Relaxed structures from a DFT study of Sn on B's site in free-standing monolayer h-BN

They can include metastable forms and reference structures, such as a clean host or a free molecule. Learned potentials proposed many of the starting structures, and made any amorphous part.

A slab (B80N81Sn, charge -2, net moment 1 μB), relaxed in r2SCAN+rVV10:
162
Lattice="22.4948 0 0 -11.2474 19.4811 0 0 0 16" pbc="T T F"
N 0 10.099 6.733
B -1.25 10.821 6.727
B 1.25 10.821 6.727
N -1.25 12.265 6.707
N 1.25 12.265 6.707
B -2.501 12.988 6.727
B 0 12.987 6.703
B 2.501 12.988 6.727
N -2.501 14.431 6.733
N 0 14.431 6.707
N 2.501 14.431 6.733
B -1.251 15.153 6.727
B 1.251 15.153 6.727
B 9.996 -0.001 6.835
B 12.499 -0.001 6.835
N -3.749 7.935 6.838
N -1.25 7.934 6.813
N 1.25 7.934 6.813
N 3.749 7.935 6.838
B -4.997 8.657 6.836
B -2.498 8.654 6.798
B 0 8.654 6.783
B 2.499 8.655 6.798
B 4.998 8.657 6.836
N -4.999 10.101 6.804
N -2.5 10.1 6.752
N 2.5 10.1 6.752
N 5 10.101 6.803
B -6.249 10.825 6.837
B -3.75 10.822 6.766
B 3.75 10.822 6.766
B 6.249 10.825 6.837
N -6.25 12.266 6.839
N -3.75 12.266 6.752
N 3.751 12.266 6.752
N 6.25 12.267 6.839
B -5.001 12.99 6.798
B 5.002 12.99 6.798
N -5.001 14.432 6.813
N 5.001 14.432 6.813
B -3.753 15.154 6.783
B 3.753 15.154 6.783
N -3.751 16.596 6.813
N -1.251 16.596 6.751
N 1.251 16.596 6.751
N 3.752 16.596 6.813
B -2.503 17.317 6.797
B 0 17.317 6.765
B 2.503 17.317 6.797
N -2.5 18.76 6.837
N 0 18.76 6.802
N 2.501 18.76 6.837
B 7.494 -0.001 6.913
B 15.002 -0.001 6.913
N 9.996 1.443 6.871
N 12.499 1.443 6.871
B 8.743 2.162 6.916
B 11.248 2.163 6.879
B 13.753 2.162 6.917
N 8.746 3.607 6.93
N 11.248 3.607 6.9
N 13.749 3.607 6.931
B 9.996 4.327 6.913
B 12.499 4.327 6.913
N 7.497 5.771 6.931
N 9.997 5.772 6.914
N 12.498 5.772 6.914
N 14.998 5.771 6.931
B -3.746 6.49 6.914
B -1.248 6.487 6.905
B 1.248 6.487 6.905
B 3.746 6.49 6.914
B 6.244 6.49 6.917
B 8.746 6.493 6.913
B 11.248 6.494 6.912
B 13.749 6.493 6.914
B 16.251 6.49 6.918
N 6.248 7.935 6.872
N 8.748 7.937 6.901
N 11.248 7.937 6.914
N 13.748 7.937 6.901
N 16.247 7.935 6.872
B 7.497 8.659 6.88
B 9.997 8.661 6.914
B 12.498 8.661 6.914
B 14.998 8.659 6.881
N 7.499 10.103 6.873
N 9.998 10.103 6.932
N 12.497 10.103 6.933
N 14.996 10.103 6.873
B 8.749 10.829 6.918
B 13.746 10.829 6.919
B -7.5 12.992 6.915
B 7.5 12.992 6.915
B -6.253 15.156 6.906
B 6.253 15.156 6.906
B -5.005 17.318 6.905
B 5.005 17.318 6.905
N 7.494 1.443 6.952
N 15.001 1.443 6.953
B 6.238 2.16 7.046
B 16.258 2.16 7.046
N 6.247 3.606 7.026
N 16.248 3.606 7.027
B 4.99 4.321 7.046
B 7.493 4.326 6.961
B 15.002 4.326 6.961
B 17.505 4.321 7.047
N -2.5 5.772 6.955
N 0 5.771 6.959
N 2.501 5.772 6.955
N 4.997 5.769 6.953
N 17.499 5.769 6.954
B 11.248 10.829 6.963
N 8.75 12.27 6.955
N 11.248 12.268 7.029
N 13.745 12.27 6.955
B 10 12.999 7.048
B 12.495 12.999 7.048
N -7.498 14.429 6.956
N 7.499 14.429 6.956
N -6.249 16.595 6.959
N 6.25 16.595 6.959
N -4.998 18.76 6.955
N 4.998 18.76 6.955
B -2.496 4.328 7.109
B 0 4.327 7.14
B 2.497 4.328 7.109
B -8.747 15.155 7.11
B 8.747 15.155 7.11
B -7.5 17.317 7.14
B 7.5 17.317 7.14
B -6.25 19.479 7.109
B 6.251 19.479 7.109
N 4.996 1.443 7.163
N 17.499 1.443 7.163
N -1.258 3.624 7.226
N 1.258 3.624 7.226
N 3.748 3.605 7.163
N 18.747 3.605 7.164
N 9.999 14.433 7.165
N 12.496 14.433 7.165
N -8.738 16.58 7.227
N 8.738 16.58 7.227
N -7.48 18.758 7.226
N 7.48 18.758 7.226
B 3.733 2.155 7.309
B 18.762 2.155 7.31
B 11.248 15.171 7.311
N 2.509 1.449 7.593
N 19.986 1.448 7.593
B -1.239 2.209 7.617
B 1.239 2.209 7.618
N 11.248 16.584 7.594
B -9.953 17.303 7.619
B 9.954 17.303 7.619
B -8.714 19.449 7.618
B 8.714 19.449 7.618
N 0 1.65 7.992
N -9.818 18.656 7.994
N 9.818 18.656 7.994
Sn 0 0 9.297

A slab (B80N81Sn, charge +1), relaxed in HSE06:
162
Lattice="22.4557 0 0 -11.2278 19.4472 0 0 0 16" pbc="T T F"
N -1.248 12.244 6.935
N 1.249 12.244 6.934
B 0 12.965 6.93
N 0 14.406 6.934
B 9.982 0.003 7.038
B 12.474 0.003 7.037
B -2.498 8.644 7.025
B 0 8.644 7.024
B 2.498 8.644 7.025
B 4.994 8.643 7.038
B 17.462 8.643 7.038
N -4.992 10.083 7.009
N -2.496 10.082 6.975
N 0 10.081 6.965
N 2.496 10.082 6.974
N 4.992 10.083 7.008
B -3.744 10.803 6.982
B -1.248 10.803 6.954
B 1.248 10.803 6.953
B 3.744 10.803 6.98
B 6.239 10.801 7.037
B 16.216 10.801 7.038
N -3.745 12.244 6.975
N 3.745 12.244 6.973
B -4.991 12.962 7.025
B -2.496 12.964 6.954
B 2.496 12.964 6.952
B 4.991 12.962 7.022
N -2.497 14.406 6.965
N 2.497 14.406 6.963
B -3.742 15.125 7.024
B -1.248 15.127 6.953
B 1.248 15.127 6.952
B 3.742 15.125 7.021
N -1.248 16.568 6.974
N 1.248 16.568 6.973
B -2.493 17.288 7.025
B 0 17.288 6.981
B 2.493 17.288 7.023
N 0 18.729 7.008
B 7.495 0.003 7.141
B 14.961 0.003 7.138
N 9.979 1.443 7.063
N 12.477 1.443 7.062
B 8.734 2.163 7.111
B 11.228 2.163 7.063
B 13.722 2.163 7.109
N 8.732 3.602 7.114
N 11.228 3.602 7.074
N 13.723 3.602 7.112
B 7.488 4.323 7.15
B 9.981 4.323 7.086
B 12.475 4.323 7.085
B 14.968 4.323 7.148
N 7.486 5.761 7.114
N 9.981 5.762 7.082
N 12.475 5.762 7.081
N 14.97 5.761 7.112
B 3.75 6.489 7.141
B 6.241 6.482 7.11
B 8.734 6.482 7.086
B 11.228 6.482 7.077
B 13.721 6.482 7.085
B 16.215 6.482 7.109
B 18.705 6.489 7.14
N -3.745 7.923 7.056
N -1.248 7.921 7.059
N 1.249 7.921 7.059
N 3.745 7.923 7.056
N 6.239 7.921 7.063
N 8.734 7.922 7.074
N 11.228 7.923 7.081
N 13.722 7.922 7.074
N 16.217 7.921 7.063
B 7.487 8.642 7.062
B 9.981 8.642 7.085
B 12.475 8.642 7.085
B 14.968 8.642 7.062
N 7.488 10.084 7.062
N 9.981 10.084 7.112
N 12.474 10.084 7.112
N 14.968 10.084 7.063
B 8.735 10.802 7.108
B 11.228 10.801 7.148
B 13.721 10.802 7.109
N -6.239 12.242 7.055
N 6.239 12.242 7.053
B 7.484 12.955 7.138
B 14.972 12.955 7.139
N -4.992 14.405 7.059
N 4.992 14.405 7.056
N -3.743 16.568 7.059
N 3.744 16.568 7.056
N -2.494 18.729 7.056
N 2.494 18.729 7.054
N 7.483 1.443 7.168
N 14.973 1.443 7.166
N 6.239 3.602 7.237
N 16.217 3.602 7.234
N -2.501 5.77 7.214
N 2.502 5.77 7.215
N 4.991 5.759 7.168
N 17.465 5.759 7.167
B -1.251 6.49 7.172
B 1.252 6.49 7.172
N 8.736 12.246 7.165
N 11.228 12.243 7.234
N 13.72 12.246 7.166
N -7.482 14.396 7.213
N 7.482 14.396 7.211
B -6.233 15.118 7.172
B 6.233 15.118 7.169
B -4.982 17.286 7.172
B 4.982 17.286 7.169
N -4.98 18.729 7.215
N 4.98 18.729 7.212
B 6.242 2.165 7.272
B 16.214 2.165 7.27
B 4.996 4.323 7.272
B 17.46 4.323 7.27
N 0 5.769 7.258
B 9.982 12.959 7.269
B 12.474 12.959 7.27
N -6.232 16.563 7.258
N 6.232 16.563 7.255
B 5.025 0.004 7.395
B 17.431 0.004 7.392
N 4.992 1.444 7.43
N 17.464 1.444 7.428
N 3.747 3.601 7.43
N 18.709 3.601 7.428
B 2.516 4.35 7.395
B 19.94 4.35 7.393
N 9.982 14.402 7.427
N 12.473 14.402 7.428
B 8.719 15.093 7.392
B 13.737 15.093 7.393
B 0 4.356 7.483
B -7.455 17.269 7.483
B 7.455 17.269 7.481
B 3.756 2.168 7.593
B 18.7 2.168 7.591
N -1.268 3.649 7.583
N 1.269 3.649 7.583
B 11.228 15.11 7.591
N -8.702 16.524 7.582
N 8.702 16.524 7.581
N -7.433 18.721 7.583
N 7.433 18.721 7.581
N 2.511 1.45 7.942
N 19.944 1.45 7.94
N 11.228 16.547 7.94
B -1.301 2.287 7.992
B 1.301 2.287 7.993
B -9.898 17.177 7.992
B 9.898 17.177 7.991
B -8.597 19.431 7.993
B 8.597 19.431 7.991
N 0 1.794 8.424
N -9.674 18.55 8.424
N 9.674 18.55 8.423
Sn 0 0 9.07

A slab (B80N81Sn, charge +1, net moment 2 μB), relaxed in HSE06:
162
Lattice="22.4557 0 0 -11.2278 19.4472 0 0 0 16" pbc="T T F"
N -0.001 10.081 6.841
B -1.249 10.803 6.833
B 1.248 10.802 6.831
N -1.249 12.244 6.816
N 1.247 12.244 6.815
B -2.496 12.964 6.834
B -0.002 12.964 6.811
B 2.496 12.966 6.831
N -2.498 14.406 6.841
N -0.001 14.406 6.815
N 2.496 14.406 6.839
B -1.249 15.127 6.831
B 1.249 15.126 6.831
B 9.981 0.002 6.909
B 12.476 0 6.911
N 9.979 1.441 6.932
N 12.477 1.441 6.935
B 11.228 2.161 6.935
N 11.228 3.601 6.946
N -3.744 7.922 6.93
N -1.248 7.92 6.92
N 1.248 7.92 6.917
N 3.744 7.922 6.921
N 6.238 7.922 6.933
N 8.733 7.923 6.947
N 16.218 7.921 6.943
B -4.992 8.643 6.918
B -2.496 8.641 6.898
B -0.002 8.641 6.889
B 2.496 8.643 6.892
B 4.992 8.642 6.909
B 7.485 8.643 6.936
B 14.969 8.642 6.944
N -4.992 10.083 6.892
N -2.496 10.082 6.855
N 2.495 10.082 6.85
N 4.991 10.083 6.884
N 7.487 10.085 6.936
N 14.969 10.084 6.943
B -6.238 10.802 6.919
B -3.745 10.803 6.864
B 3.743 10.803 6.858
B 6.239 10.805 6.912
N -6.239 12.244 6.932
N -3.745 12.244 6.855
N 3.744 12.244 6.851
N 6.239 12.244 6.925
B -4.992 12.965 6.899
B 4.992 12.964 6.894
N -4.993 14.406 6.921
N 4.992 14.406 6.919
B -3.746 15.125 6.89
B 3.743 15.126 6.888
N -3.745 16.568 6.918
N -1.249 16.567 6.85
N 1.248 16.567 6.85
N 3.744 16.567 6.918
B -2.495 17.287 6.892
B -0.001 17.287 6.858
B 2.496 17.288 6.893
N -2.495 18.728 6.922
N 0 18.728 6.884
N 2.495 18.728 6.924
B 7.487 0.001 6.993
B 14.968 0 6.998
N 7.482 1.442 7.019
N 14.974 1.441 7.026
B 8.732 2.161 6.972
B 13.725 2.162 6.978
N 8.732 3.601 6.976
N 13.724 3.601 6.983
B 7.484 4.321 7.007
B 9.981 4.323 6.955
B 12.477 4.321 6.959
B 14.971 4.32 7.017
N 2.499 5.765 7.05
N 4.99 5.759 7.019
N 7.485 5.761 6.977
N 9.98 5.762 6.952
N 12.476 5.762 6.956
N 14.971 5.761 6.986
N 17.466 5.758 7.03
B -1.25 6.483 7.013
B 1.25 6.482 7.009
B 3.744 6.484 6.993
B 6.238 6.482 6.973
B 8.734 6.482 6.955
B 11.227 6.482 6.952
B 13.723 6.483 6.962
B 16.219 6.48 6.983
B 18.71 6.483 7.003
N 11.228 7.923 6.957
N 13.723 7.923 6.953
B 9.981 8.645 6.96
B 12.476 8.643 6.963
N 9.981 10.085 6.985
N 12.475 10.085 6.988
B 8.735 10.805 6.98
B 11.227 10.805 7.019
B 13.721 10.806 6.985
N 8.735 12.247 7.028
N 13.72 12.247 7.032
B 7.484 12.962 6.999
B 14.969 12.961 7.004
B -6.238 15.123 7.014
B 6.237 15.125 7.014
B -4.989 17.288 7.01
B 4.99 17.286 7.013
B 6.236 2.163 7.108
B 16.222 2.16 7.119
N 6.238 3.601 7.079
N 16.219 3.6 7.091
B 4.991 4.319 7.108
B 17.466 4.319 7.12
N -2.499 5.765 7.056
N 0 5.763 7.076
N 11.228 12.245 7.093
B 9.982 12.968 7.121
B 12.474 12.966 7.122
N -7.485 14.401 7.058
N 7.484 14.401 7.056
N -6.237 16.565 7.077
N 6.235 16.565 7.08
N -4.985 18.728 7.05
N 4.986 18.728 7.055
B 5.007 0.001 7.203
B 17.451 0.001 7.212
N 4.99 1.443 7.241
N 3.744 3.6 7.241
B -2.503 4.332 7.209
B 2.504 4.335 7.203
B -8.727 15.113 7.211
B 8.726 15.112 7.214
N 17.466 1.442 7.252
N -1.261 3.627 7.349
N 1.261 3.628 7.345
N 18.712 3.599 7.25
B -0.002 4.334 7.261
N 9.982 14.405 7.253
N 12.473 14.406 7.252
B -7.476 17.278 7.262
B 7.471 17.278 7.273
N -7.455 18.725 7.345
B 3.742 2.16 7.386
B 18.713 2.158 7.398
B 11.226 15.127 7.4
N -8.717 16.542 7.35
N 8.714 16.541 7.363
N 7.454 18.723 7.362
N 2.508 1.448 7.68
N 19.949 1.446 7.701
B -1.267 2.234 7.724
B 1.268 2.234 7.714
N 11.226 16.553 7.701
B -9.927 17.233 7.724
B 9.92 17.234 7.747
B -8.659 19.429 7.714
B 8.657 19.421 7.746
N 0.003 1.686 8.099
N -9.767 18.607 8.099
N 9.759 18.599 8.139
Sn 0.004 0.003 9.189

A slab (B80N81Sn, net moment 1 μB), relaxed in HSE06:
162
Lattice="22.4557 0 0 -11.2278 19.4472 0 0 0 16" pbc="T T F"
B -1.248 10.803 6.847
N -3.744 12.245 6.839
N -1.248 12.244 6.825
N 1.248 12.245 6.842
B -2.496 12.965 6.827
B 0 12.965 6.827
N -2.497 14.406 6.826
N 0 14.406 6.822
B -1.249 15.127 6.824
B 1.248 15.126 6.844
N -1.248 16.567 6.836
B 0 17.288 6.848
B 9.98 0.001 6.879
B 12.476 0.001 6.894
N 9.979 1.442 6.894
N 12.477 1.442 6.908
B 8.73 2.161 6.935
B 11.228 2.161 6.898
N 8.731 3.601 6.934
N 11.228 3.602 6.903
B 9.979 4.321 6.91
B 12.476 4.321 6.923
N 7.484 5.761 6.944
N 9.98 5.762 6.905
N 12.476 5.762 6.918
B 8.732 6.482 6.914
B 11.228 6.483 6.906
B 13.724 6.482 6.928
N -3.744 7.922 6.924
N -1.248 7.921 6.937
N 1.248 7.922 6.944
N 3.743 7.923 6.938
N 6.237 7.922 6.921
N 8.733 7.923 6.906
N 11.228 7.923 6.907
N 13.723 7.923 6.909
N 16.218 7.921 6.913
B -4.991 8.642 6.898
B -2.496 8.642 6.903
B 0 8.642 6.914
B 2.495 8.642 6.918
B 4.99 8.643 6.917
B 7.485 8.643 6.912
B 9.98 8.644 6.914
B 12.475 8.644 6.913
B 14.97 8.643 6.903
N -4.991 10.083 6.867
N -2.496 10.083 6.858
N 0 10.083 6.866
N 2.495 10.083 6.881
N 4.991 10.084 6.899
N 7.486 10.085 6.92
N 9.981 10.085 6.943
N 12.475 10.085 6.936
N 14.969 10.085 6.898
B -6.239 10.804 6.883
B -3.744 10.803 6.851
B 1.247 10.803 6.861
B 3.743 10.804 6.884
B 6.238 10.804 6.915
B 13.721 10.807 6.937
N -6.239 12.244 6.894
N 3.743 12.245 6.88
N 6.238 12.244 6.935
B -4.992 12.965 6.87
B 2.495 12.965 6.86
B 4.991 12.965 6.916
N -4.992 14.406 6.891
N 2.496 14.406 6.863
N 4.991 14.406 6.941
B -3.745 15.127 6.865
B 3.744 15.127 6.91
N -3.745 16.568 6.89
N 1.248 16.567 6.854
N 3.744 16.567 6.934
B -2.496 17.288 6.868
B 2.496 17.288 6.899
N -2.495 18.729 6.892
N 0 18.728 6.863
N 2.495 18.728 6.92
B 7.486 0.001 6.964
B 14.969 0.001 6.998
N 7.481 1.442 6.988
N 14.974 1.442 7.019
B 13.726 2.161 6.958
N 13.724 3.601 6.959
B 7.483 4.321 6.975
B 14.972 4.321 7.001
N 4.989 5.759 7.015
N 14.971 5.761 6.964
N 17.466 5.759 7.023
B -3.744 6.483 7.002
B -1.249 6.483 7.03
B 1.248 6.483 7.032
B 3.744 6.484 7.004
B 6.236 6.48 6.956
B 16.219 6.48 6.964
B 8.734 10.806 6.955
B 11.228 10.806 6.975
N 8.735 12.247 7.012
N 13.72 12.247 6.988
B -7.486 12.963 6.965
B 7.485 12.963 7
N -7.484 14.401 7.024
B -6.239 15.125 6.984
B 6.238 15.125 7.028
N -6.236 16.565 7.049
B -4.99 17.288 6.983
B 4.989 17.287 7.027
N -4.986 18.728 7.024
B 6.234 2.161 7.089
B 16.222 2.161 7.119
N 6.237 3.601 7.061
N 16.218 3.601 7.087
B 4.988 4.318 7.104
B 17.467 4.318 7.121
N -2.499 5.766 7.067
N 0 5.765 7.097
N 2.498 5.766 7.066
N 11.228 12.245 7.059
B 9.982 12.968 7.101
B 12.473 12.968 7.088
N 7.484 14.401 7.062
N 6.235 16.565 7.093
N 4.985 18.728 7.064
B 5.004 0.001 7.187
B 17.451 0.001 7.222
N 4.99 1.442 7.232
N 3.745 3.6 7.247
B -2.503 4.333 7.224
B 2.503 4.333 7.216
N 9.983 14.405 7.243
N 12.474 14.405 7.23
B -8.726 15.113 7.186
B 8.727 15.113 7.212
B -7.474 17.28 7.244
N 17.466 1.443 7.262
N 18.712 3.6 7.263
B 0 4.335 7.282
N -8.715 16.54 7.335
B 7.474 17.28 7.278
N -7.454 18.724 7.336
B 3.741 2.159 7.391
B 18.715 2.159 7.413
N -1.261 3.629 7.37
N 1.262 3.629 7.364
B 11.229 15.128 7.388
N 8.716 16.54 7.359
N 7.454 18.724 7.367
N 2.51 1.446 7.701
N 19.949 1.447 7.719
B 1.267 2.237 7.744
N 11.23 16.551 7.699
B -9.92 17.231 7.728
B 9.924 17.231 7.741
B -8.655 19.423 7.73
B -1.264 2.237 7.752
B 8.658 19.423 7.75
N 0.003 1.695 8.135
N -9.754 18.596 8.12
N 9.761 18.597 8.132
Sn -11.22 19.441 9.178

A slab (B80N81Sn, net moment 1 μB), relaxed in HSE06:
162
Lattice="22.4557 0 0 -11.2278 19.4472 0 0 0 16" pbc="T T F"
B -1.248 10.803 6.847
B 1.248 10.803 6.847
N -1.248 12.244 6.833
N 1.248 12.244 6.833
B -2.496 12.965 6.847
B 0 12.965 6.83
B 2.496 12.965 6.848
N 0 14.406 6.833
B -1.248 15.126 6.848
B 1.248 15.126 6.848
B 9.98 0.001 6.924
B 12.476 0.001 6.925
N 9.979 1.441 6.949
N 12.477 1.441 6.949
N -3.744 7.922 6.933
N -1.248 7.921 6.923
N 1.248 7.921 6.923
N 3.744 7.922 6.933
N 6.238 7.921 6.949
N 16.218 7.921 6.949
B -4.991 8.643 6.924
B -2.496 8.642 6.903
B 0 8.641 6.897
B 2.496 8.642 6.903
B 4.991 8.643 6.924
N -4.991 10.083 6.899
N -2.496 10.082 6.865
N 0 10.082 6.854
N 2.496 10.082 6.865
N 4.991 10.083 6.899
N 7.487 10.084 6.95
N 14.969 10.084 6.949
B -6.239 10.804 6.924
B -3.743 10.803 6.873
B 3.744 10.803 6.873
B 6.239 10.804 6.925
N -6.239 12.244 6.933
N -3.744 12.245 6.865
N 3.744 12.245 6.865
N 6.239 12.244 6.933
B -4.992 12.965 6.903
B 4.992 12.965 6.904
N -4.992 14.406 6.923
N -2.496 14.406 6.854
N 2.497 14.406 6.854
N 4.992 14.406 6.924
B -3.744 15.127 6.897
B 3.744 15.127 6.897
N -3.744 16.567 6.923
N -1.248 16.567 6.865
N 1.248 16.567 6.865
N 3.744 16.567 6.924
B -2.496 17.288 6.903
B 0 17.287 6.873
B 2.496 17.288 6.904
N -2.495 18.728 6.933
N 0 18.728 6.899
N 2.495 18.728 6.933
B 7.487 0.001 7.001
B 14.969 0.001 7.002
N 7.482 1.442 7.031
N 14.974 1.442 7.031
B 8.73 2.161 6.989
B 11.228 2.161 6.953
B 13.725 2.161 6.99
N 8.732 3.601 6.997
N 11.228 3.602 6.966
N 13.724 3.601 6.997
B 7.484 4.321 7.027
B 9.98 4.321 6.977
B 12.476 4.321 6.977
B 14.972 4.321 7.027
N 4.99 5.759 7.031
N 7.485 5.761 6.997
N 9.98 5.762 6.975
N 12.476 5.762 6.975
N 14.971 5.761 6.997
N 17.466 5.759 7.031
B -3.744 6.483 7.002
B -1.248 6.482 7.011
B 1.248 6.482 7.011
B 3.745 6.483 7.001
B 6.237 6.48 6.989
B 8.732 6.482 6.977
B 11.228 6.482 6.973
B 13.723 6.482 6.977
B 16.219 6.48 6.99
N 8.733 7.923 6.966
N 11.228 7.923 6.975
N 13.723 7.923 6.966
B 7.486 8.643 6.953
B 9.98 8.644 6.977
B 12.475 8.644 6.977
B 14.97 8.643 6.952
N 9.981 10.085 6.997
N 12.475 10.085 6.997
B 8.734 10.806 6.99
B 11.228 10.805 7.027
B 13.722 10.806 6.989
N 8.735 12.247 7.031
N 13.72 12.247 7.031
B -7.485 12.963 7.001
B 7.486 12.963 7.002
B -6.238 15.125 7.01
B 6.239 15.125 7.011
B -4.99 17.287 7.01
B 4.99 17.287 7.011
B 6.234 2.161 7.121
B 16.222 2.161 7.122
N 6.237 3.601 7.096
N 16.219 3.601 7.096
B 4.989 4.318 7.121
B 17.467 4.318 7.122
N -2.498 5.765 7.051
N 0 5.763 7.071
N 2.498 5.765 7.051
N 11.228 12.245 7.096
B 9.982 12.968 7.122
B 12.473 12.968 7.121
N -7.484 14.401 7.051
N 7.484 14.401 7.052
N -6.236 16.565 7.071
N 6.237 16.565 7.072
N -4.986 18.728 7.051
N 4.986 18.728 7.052
B 5.004 0.001 7.204
B 17.452 0.001 7.205
N 4.989 1.442 7.249
N 17.467 1.442 7.25
N 3.744 3.599 7.249
N 18.712 3.599 7.249
B -2.503 4.333 7.205
B 2.503 4.333 7.204
N 9.983 14.405 7.249
N 12.473 14.405 7.249
B -8.727 15.113 7.204
B 8.727 15.113 7.205
N -1.261 3.628 7.344
N 1.261 3.628 7.344
B 0 4.333 7.257
N -8.716 16.541 7.344
N 8.716 16.541 7.345
B -7.475 17.28 7.257
B 7.475 17.28 7.258
N -7.455 18.725 7.344
N 7.456 18.725 7.345
B 3.74 2.159 7.396
B 18.715 2.159 7.397
B 11.228 15.128 7.397
N 2.507 1.447 7.699
N 19.949 1.447 7.699
B -1.265 2.238 7.733
B 1.266 2.238 7.732
N 11.228 16.552 7.699
B -9.923 17.232 7.732
B 9.923 17.232 7.733
B -8.657 19.424 7.732
B 8.657 19.424 7.733
N 0 1.698 8.123
N -9.757 18.598 8.122
N 9.757 18.598 8.123
Sn 0 -0.001 9.17

A slab (B80N81Sn, charge -1), relaxed in HSE06:
162
Lattice="22.4557 0 0 -11.2278 19.4472 0 0 0 16" pbc="T T F"
N 0 10.082 6.738
B -1.248 10.802 6.734
B 1.248 10.802 6.732
N -1.248 12.244 6.715
N 1.248 12.244 6.714
B -2.497 12.965 6.734
B 0 12.965 6.712
B 2.497 12.965 6.733
N -2.496 14.406 6.739
N 0 14.406 6.715
N 2.496 14.406 6.738
B -1.249 15.127 6.734
B 1.249 15.127 6.733
B 9.978 0 6.839
B 12.477 0 6.839
N -3.743 7.922 6.84
N -1.247 7.921 6.813
N 1.248 7.921 6.812
N 3.743 7.922 6.837
B -4.989 8.642 6.84
B -2.494 8.64 6.8
B 0 8.639 6.784
B 2.494 8.639 6.798
B 4.989 8.642 6.837
N -4.991 10.083 6.808
N -2.495 10.083 6.757
N 2.495 10.083 6.755
N 4.991 10.083 6.805
B -6.238 10.806 6.84
B -3.743 10.804 6.772
B 3.743 10.804 6.769
B 6.238 10.806 6.837
N -6.239 12.245 6.84
N -3.744 12.245 6.758
N 3.744 12.245 6.755
N 6.239 12.245 6.838
B -4.993 12.967 6.801
B 4.993 12.967 6.798
N -4.992 14.406 6.814
N 4.992 14.407 6.812
B -3.747 15.128 6.785
B 3.747 15.128 6.784
N -3.745 16.567 6.813
N -1.248 16.567 6.757
N 1.248 16.567 6.757
N 3.745 16.567 6.813
B -2.499 17.287 6.8
B 0 17.287 6.771
B 2.499 17.287 6.8
N -2.496 18.727 6.839
N 0 18.727 6.808
N 2.496 18.727 6.84
B 7.48 -0.001 6.911
B 14.975 -0.001 6.912
N 9.979 1.44 6.875
N 12.477 1.44 6.876
B 8.727 2.159 6.918
B 11.228 2.159 6.884
B 13.729 2.159 6.919
N 8.731 3.601 6.933
N 11.228 3.601 6.907
N 13.725 3.6 6.935
B 9.978 4.32 6.919
B 12.477 4.32 6.92
N 2.496 5.763 6.949
N 4.988 5.759 6.949
N 7.484 5.761 6.932
N 9.98 5.762 6.92
N 12.476 5.762 6.921
N 14.972 5.761 6.935
B -3.739 6.479 6.913
B -1.246 6.476 6.902
B 1.246 6.476 6.901
B 3.74 6.478 6.91
B 6.233 6.478 6.917
B 8.73 6.482 6.918
B 11.228 6.482 6.919
B 13.725 6.482 6.92
B 16.223 6.478 6.92
N 6.237 7.922 6.873
N 8.732 7.923 6.905
N 11.228 7.924 6.92
N 13.723 7.923 6.907
N 16.219 7.922 6.876
B 7.484 8.644 6.883
B 9.98 8.646 6.918
B 12.476 8.646 6.919
B 14.972 8.644 6.885
N 7.486 10.085 6.873
N 9.98 10.086 6.933
N 12.475 10.086 6.934
N 14.97 10.085 6.876
B 8.734 10.81 6.917
B 13.722 10.81 6.919
B -7.487 12.969 6.912
B 7.487 12.969 6.91
N 7.485 14.404 6.95
B -6.242 15.13 6.902
B 6.242 15.13 6.901
B -4.996 17.288 6.902
B 4.996 17.288 6.902
N 7.481 1.44 6.95
N 14.975 1.44 6.952
B 6.226 2.157 7.04
B 16.23 2.157 7.042
N 6.236 3.6 7.021
N 16.22 3.6 7.024
B 4.981 4.314 7.04
B 7.479 4.318 6.961
B 14.976 4.318 6.963
B 17.475 4.313 7.042
N -2.496 5.763 6.951
N 0 5.762 6.954
N 17.468 5.759 6.952
B 11.228 10.811 6.962
N 8.735 12.248 6.95
N 11.228 12.247 7.022
N 13.721 12.248 6.952
B 9.983 12.977 7.041
B 12.473 12.977 7.041
N -7.485 14.404 6.951
N -6.238 16.566 6.954
N 6.238 16.566 6.954
N -4.989 18.727 6.95
N 4.989 18.727 6.951
B -2.492 4.321 7.102
B 0 4.319 7.133
B 2.492 4.321 7.101
B -8.732 15.129 7.102
B 8.732 15.129 7.102
B -7.487 17.287 7.133
B 7.487 17.287 7.134
B -6.24 19.445 7.101
B 6.24 19.445 7.103
N 4.987 1.44 7.154
N 17.469 1.44 7.156
N -1.256 3.618 7.219
N 1.256 3.618 7.218
N 3.741 3.599 7.154
N 18.715 3.599 7.156
N 9.982 14.408 7.155
N 12.474 14.408 7.155
N -8.722 16.551 7.219
N 8.722 16.551 7.219
N -7.466 18.725 7.219
N 7.466 18.725 7.22
B 3.725 2.151 7.298
B 18.731 2.151 7.299
B 11.228 15.146 7.299
N 2.504 1.446 7.579
N 19.952 1.446 7.58
B -1.237 2.206 7.608
B 1.237 2.206 7.607
N 11.228 16.556 7.579
B -9.936 17.273 7.608
B 9.936 17.273 7.608
B -8.699 19.415 7.607
B 8.699 19.415 7.608
N 0 1.649 7.988
N -9.799 18.623 7.988
N 9.8 18.622 7.988
Sn 0 0 9.288
